Relaxed structures: P4/mmm MnGa(001) on Pnma CaTiO3(010)

4 cells of MnGa(001) on 1 of CaTiO3(010), with [010] along [001]; the film is strained by −1.6% and −3.1% in the plane and +2.6% along its normal. The learned potential PET-MAD placed the film on the substrate, for up to three pairs of terminations. DFT then relaxed up to 6 Å on each side of the interface, with the rest of the substrate held and the rest of the film rigid, and the same atoms of each slab alone.

The interface (10 Ca, 16 Ga, 16 Mn, 30 O and 10 Ti atoms), relaxed in r2SCAN+rVV10:
82
Lattice="5.3625 0 0 0 5.4441 0 0 0 46.08" pbc="T T F"
O 3.027 2.587 6.924
O 5.021 5.307 6.924
Ca 2.774 0.259 7.133
Ca 5.277 2.984 7.134
O 1.096 1.595 8.54
O 1.587 4.319 8.54
Ti 0.003 0.055 8.775
Ti 2.682 2.776 8.775
O 3.775 1.091 9.088
O 4.27 3.814 9.087
O 0.396 0.098 10.735
O 2.286 2.821 10.735
Ca 5.337 2.506 10.76
Ca 2.708 5.226 10.761
O 3.803 1.143 12.318
O 4.24 3.865 12.318
Ti 0 0 12.622
Ti 2.681 2.722 12.622
O 1.122 1.579 12.926
O 1.559 4.302 12.926
Ca 2.637 0.225 14.527
O 3.089 2.623 14.527
Ca 0.044 2.947 14.527
O 4.954 5.345 14.527
O 1.122 1.579 16.128
O 1.559 4.302 16.128
Ti 0 0 16.432
Ti 2.681 2.722 16.432
O 3.803 1.143 16.736
O 4.24 3.865 16.736
O 0.408 0.099 18.337
Ca 5.319 2.497 18.337
O 2.273 2.821 18.337
Ca 2.725 5.219 18.337
O 3.792 1.137 19.951
O 4.251 3.859 19.951
Ti 2.671 2.699 20.22
Ti 0.009 5.421 20.22
O 1.11 1.595 20.559
O 1.57 4.317 20.559
O 3.057 2.635 22.141
O 4.986 5.357 22.141
Ca 2.635 0.215 22.173
Ca 0.044 2.937 22.172
O 1.158 1.546 23.941
O 1.52 4.268 23.941
Ti 5.315 0.052 24.014
Ti 2.727 2.774 24.014
O 3.773 1.133 24.275
O 4.268 3.855 24.276
Mn 1.299 1.429 26.054
Mn 1.377 4.15 26.054
Mn 3.976 1.334 26.197
Mn 4.065 4.055 26.197
Ga 0.015 0.017 27.925
Ga 2.656 0.006 27.918
Ga 0.021 2.728 27.919
Ga 2.661 2.739 27.925
Mn 1.337 1.377 29.795
Mn 4.016 1.369 29.757
Mn 1.34 4.099 29.795
Mn 4.022 4.092 29.757
Ga 2.679 0.013 31.629
Ga 5.36 0.013 31.629
Ga 2.679 2.735 31.629
Ga 5.36 2.735 31.629
Mn 1.338 1.374 33.496
Mn 4.019 1.374 33.496
Mn 1.338 4.096 33.496
Mn 4.019 4.096 33.496
Ga 2.679 0.013 35.364
Ga 5.36 0.013 35.364
Ga 2.679 2.735 35.364
Ga 5.36 2.735 35.364
Mn 1.338 1.374 37.231
Mn 4.019 1.374 37.231
Mn 1.338 4.096 37.231
Mn 4.019 4.096 37.231
Ga 2.679 0.013 39.098
Ga 5.36 0.013 39.098
Ga 2.679 2.735 39.098
Ga 5.36 2.735 39.098

The slab of Pnma CaTiO3(010) alone (10 Ca, 30 O and 10 Ti atoms), relaxed in r2SCAN+rVV10:
50
Lattice="5.3625 0 0 0 5.4441 0 0 0 30.72" pbc="T T F"
O 3.027 2.587 6.678
O 5.021 5.307 6.678
Ca 2.774 0.259 6.887
Ca 5.277 2.984 6.888
O 1.096 1.595 8.294
O 1.587 4.319 8.294
Ti 0.003 0.055 8.53
Ti 2.682 2.776 8.529
O 3.775 1.091 8.842
O 4.27 3.814 8.841
O 0.396 0.098 10.489
Ca 5.337 2.506 10.514
O 2.286 2.821 10.49
Ca 2.708 5.226 10.515
O 3.803 1.143 12.072
O 4.24 3.865 12.072
Ti 0 0 12.376
Ti 2.681 2.722 12.376
O 1.122 1.579 12.68
O 1.559 4.302 12.68
Ca 2.637 0.225 14.281
O 3.089 2.623 14.281
Ca 0.044 2.947 14.281
O 4.954 5.345 14.281
O 1.122 1.579 15.882
O 1.559 4.302 15.882
Ti 0 0 16.186
Ti 2.681 2.722 16.186
O 3.803 1.143 16.49
O 4.24 3.865 16.49
O 0.408 0.099 18.091
Ca 5.319 2.497 18.091
O 2.273 2.821 18.091
Ca 2.725 5.219 18.091
O 3.813 1.178 19.655
O 4.23 3.9 19.656
Ti 2.668 2.646 19.967
Ti 0.014 5.368 19.968
O 1.129 1.596 20.306
O 1.552 4.318 20.307
O 3.115 2.642 21.886
O 4.929 5.366 21.887
Ca 2.591 0.168 22.032
Ca 0.09 2.891 22.03
O 1.214 1.422 23.52
O 1.468 4.144 23.52
Ti 5.263 0.084 23.692
Ti 2.779 2.806 23.691
O 3.857 1.17 24.047
O 4.187 3.891 24.044

The strained slab of P4/mmm MnGa(001) alone (16 Ga and 16 Mn atoms), relaxed in r2SCAN+rVV10:
32
Lattice="5.3625 0 0 0 5.4441 0 0 0 26.88" pbc="T T F"
Mn 1.337 1.369 6.91
Mn 4.018 1.369 6.91
Mn 1.337 4.091 6.91
Mn 4.018 4.091 6.91
Ga 2.677 0.008 8.79
Ga 5.359 0.008 8.79
Ga 2.677 2.73 8.79
Ga 5.359 2.73 8.79
Mn 1.337 1.369 10.648
Mn 4.018 1.369 10.648
Mn 1.337 4.091 10.648
Mn 4.018 4.091 10.648
Ga 2.677 0.008 12.506
Ga 5.359 0.008 12.506
Ga 2.677 2.73 12.506
Ga 5.359 2.73 12.506
Mn 1.337 1.369 14.374
Mn 4.018 1.369 14.374
Mn 1.337 4.091 14.374
Mn 4.018 4.091 14.374
Ga 2.677 0.008 16.241
Ga 5.359 0.008 16.241
Ga 2.677 2.73 16.241
Ga 5.359 2.73 16.241
Mn 1.337 1.369 18.108
Mn 4.018 1.369 18.108
Mn 1.337 4.091 18.108
Mn 4.018 4.091 18.108
Ga 2.677 0.008 19.976
Ga 5.359 0.008 19.976
Ga 2.677 2.73 19.976
Ga 5.359 2.73 19.976
